Relaxed structures: MgS0.875Se0.125/ZnS0.375Se0.625 on ZnS0.125Se0.875(001)

Each layer is strained to the substrate's lattice, and an alloy is one quasirandom cell.

Bulk MgS0.875Se0.125, strained in its (001) plane (MgS0.875Se0.125), relaxed in r2SCAN+rVV10:
{"group": "C2", "cell": {"a": 11.226, "b": 11.226, "c": 11.553, "beta": 90.0}, "sites": [["Mg", "2a", 0, 0.0002, 0], ["Mg", "2a", 0, 0.4924, 0], ["Mg", "2b", 0, 0.0003, 0.5], ["Mg", "2b", 0, 0.5003, 0.5], ["Mg", "4c", 0.0001, 0.2495, 0.2519], ["Mg", "4c", 0.0039, 0.7537, 0.7459], ["Mg", "4c", 0.246, 0.2537, 0.0039], ["Mg", "4c", 0.2461, 0.9963, 0.7432], ["Mg", "4c", 0.2499, 0.0003, 0.251], ["Mg", "4c", 0.25, 0.2497, 0.5019], ["S", "4c", 0.1235, 0.1252, 0.6233], ["S", "4c", 0.1238, 0.1248, 0.1267], ["S", "4c", 0.1248, 0.3735, 0.3775], ["S", "4c", 0.1249, 0.8763, 0.3761], ["S", "4c", 0.1252, 0.8764, 0.8739], ["S", "4c", 0.1252, 0.3738, 0.8724], ["S", "4c", 0.1263, 0.6252, 0.6232], ["Se", "4c", 0.1265, 0.625, 0.1268]]}

Bulk ZnS0.375Se0.625, strained in its (001) plane (ZnS0.375Se0.625), relaxed in r2SCAN+rVV10:
{"group": "Pm", "cell": {"a": 7.938, "b": 7.938, "c": 10.908, "beta": 90.0}, "sites": [["S", "1a", 0.003, 0, 0.4335], ["S", "1a", 0.4972, 0, 0.4339], ["S", "1a", 0.4975, 0, 0.9412], ["S", "1b", 0.4966, 0.5, 0.4343], ["S", "2c", 0.2529, 0.2474, 0.1916], ["Se", "1a", 0.0022, 0, 0.9404], ["Se", "1b", 0.0022, 0.5, 0.941], ["Se", "1b", 0.0027, 0.5, 0.4341], ["Se", "1b", 0.4978, 0.5, 0.9415], ["Se", "2c", 0.2526, 0.2472, 0.684], ["Se", "2c", 0.7472, 0.2473, 0.6841], ["Se", "2c", 0.7476, 0.2473, 0.1902], ["Zn", "1a", 0.2507, 0, 0.3124], ["Zn", "1a", 0.2588, 0, 0.8161], ["Zn", "1a", 0.741, 0, 0.8185], ["Zn", "1a", 0.7497, 0, 0.3219], ["Zn", "1b", 0.2504, 0.5, 0.8098], ["Zn", "1b", 0.2582, 0.5, 0.3066], ["Zn", "1b", 0.741, 0.5, 0.3159], ["Zn", "1b", 0.7495, 0.5, 0.8123], ["Zn", "2c", 0.0008, 0.2411, 0.5569], ["Zn", "2c", 0.0088, 0.2495, 0.0709], ["Zn", "2c", 0.4917, 0.2414, 0.0649], ["Zn", "2c", 0.499, 0.2496, 0.5507]]}

A superlattice of the two layers (24 Mg, 32 S, 16 Se and 24 Zn atoms), relaxed in r2SCAN:
96
Lattice="7.938 0 0 0 7.938 0 0 0 33.6961" pbc="T T T"
Mg 3.891 3.97 0.645
Mg 3.953 0.001 0.711
Mg 0.076 3.915 0.705
Mg 0.015 0.055 0.77
Se 5.935 3.964 2.15
S 2.001 0.006 2.189
S 5.937 0.005 2.158
S 2.001 3.962 2.188
Mg 2.004 1.983 3.622
Mg 1.988 5.954 3.614
Mg 5.934 1.928 3.657
Mg 5.949 6.01 3.651
S 0.008 1.976 5.038
S 3.96 1.975 5.086
S 0.008 5.96 5.059
S 3.959 5.96 5.072
Mg 0.006 0.011 6.479
Mg 3.968 3.971 6.501
Mg 7.937 3.955 6.469
Mg 3.963 7.933 6.512
S 1.97 0.012 7.918
S 5.967 0.013 7.914
S 1.97 3.952 7.918
S 5.966 3.952 7.915
Mg 1.924 5.957 9.314
Mg 6.014 5.952 9.316
Mg 1.981 1.975 9.372
Mg 5.955 1.982 9.376
S 0.001 1.969 10.81
S 3.965 1.968 10.808
S 0.002 5.966 10.808
Se 3.967 5.968 10.809
Mg 0.045 3.968 12.214
Mg 3.98 0.059 12.337
Mg 3.922 3.907 12.277
Mg 7.925 7.937 12.273
S 1.966 0.008 13.717
S 1.965 3.96 13.719
S 5.97 0.007 13.763
Se 5.971 3.961 13.766
Mg 1.961 1.983 15.149
Mg 1.982 5.955 15.136
Mg 5.971 1.925 15.273
Mg 5.954 6.013 15.262
S 3.922 1.976 16.601
S 0.046 5.965 16.629
S 3.922 5.966 16.62
S 0.045 1.975 16.65
Zn 3.883 0.014 17.91
Zn 0.076 3.979 17.915
Zn 3.895 3.958 17.887
Zn 0.086 7.93 17.938
Se 5.943 3.962 19.243
S 1.997 0.008 19.298
Se 5.943 0.008 19.251
S 1.997 3.96 19.274
Zn 1.992 1.99 20.602
Zn 2.037 5.946 20.56
Zn 5.891 5.951 20.647
Zn 5.952 1.986 20.678
S 0.019 1.986 21.93
S 3.954 1.986 21.931
S 3.946 5.951 21.944
Se 0.017 5.951 21.963
Zn 3.965 0.005 23.225
Zn 3.965 3.963 23.227
Zn 0.008 0.077 23.299
Zn 0.008 3.891 23.301
Se 2.009 0.024 24.691
Se 5.932 0.023 24.694
Se 2.009 3.945 24.691
Se 5.933 3.947 24.694
Zn 2.055 1.985 26.147
Zn 1.989 5.953 26.073
Zn 5.951 5.953 26.101
Zn 5.879 1.987 26.166
Se 0.013 1.99 27.508
S 3.953 1.988 27.517
Se 0.018 5.952 27.515
Se 3.955 5.952 27.519
Zn 0.063 0.007 28.934
Zn 3.916 0.071 28.871
Zn 3.908 3.901 28.882
Zn 0.068 3.966 28.949
S 2.01 0.027 30.244
Se 5.937 0.023 30.263
S 2.01 3.949 30.269
Se 5.935 3.947 30.272
Zn 2.055 5.974 31.514
Zn 1.991 1.973 31.592
Zn 5.954 1.983 31.724
Zn 5.879 5.956 31.653
S 0.041 1.968 32.946
Se 0.039 5.972 32.929
S 3.925 5.972 32.943
S 3.932 1.968 32.952
